Relaxed surfaces of ZrNBr (R-3m)

Miller indices refer to the conventional cell with roughly a = 3.6 Å, c = 28.8 Å. A slab's termination, or an adsorbate's site, needn't be the most stable one. Unless it was free, the lattice is the bulk crystal's, which may come from another functional.

A (0001) slab (4 Br, 4 N and 4 Zr atoms), relaxed in r2SCAN+rVV10:
12
Lattice="3.6034 0 0 -1.8017 3.1207 0 0 0 31.0643" pbc="T T F"
Br 0 0 7.295
Zr 0 2.08 9.285
N 1.802 1.04 9.732
N 0 2.08 11.467
Zr 1.802 1.04 11.914
Br 0 0 13.904
Br 0 2.08 17.16
Zr 1.802 1.04 19.151
N 0 0 19.597
N 1.802 1.04 21.333
Zr 0 0 21.779
Br 0 2.08 23.769

A (0001) slab (6 Br, 6 N and 6 Zr atoms), relaxed in r2SCAN+rVV10 with the first 6 atoms held:
18
Lattice="3.6034 0 0 -1.8017 3.1207 0 0 0 40.6324" pbc="T T F"
Br 0 2.08 17.068
Zr 1.802 1.04 19.026
N 0 0 19.459
N 1.802 1.04 21.173
Zr 0 0 21.606
Br 0 2.08 23.564
Br 0 0 7.224
Zr 0 2.08 9.213
N 1.802 1.04 9.661
N 0 2.08 11.395
Zr 1.802 1.04 11.842
Br 0 0 13.828
Br 1.802 1.04 26.804
Zr 0 0 28.79
N 0 2.08 29.238
N 0 0 30.972
Zr 0 2.08 31.42
Br 1.802 1.04 33.408
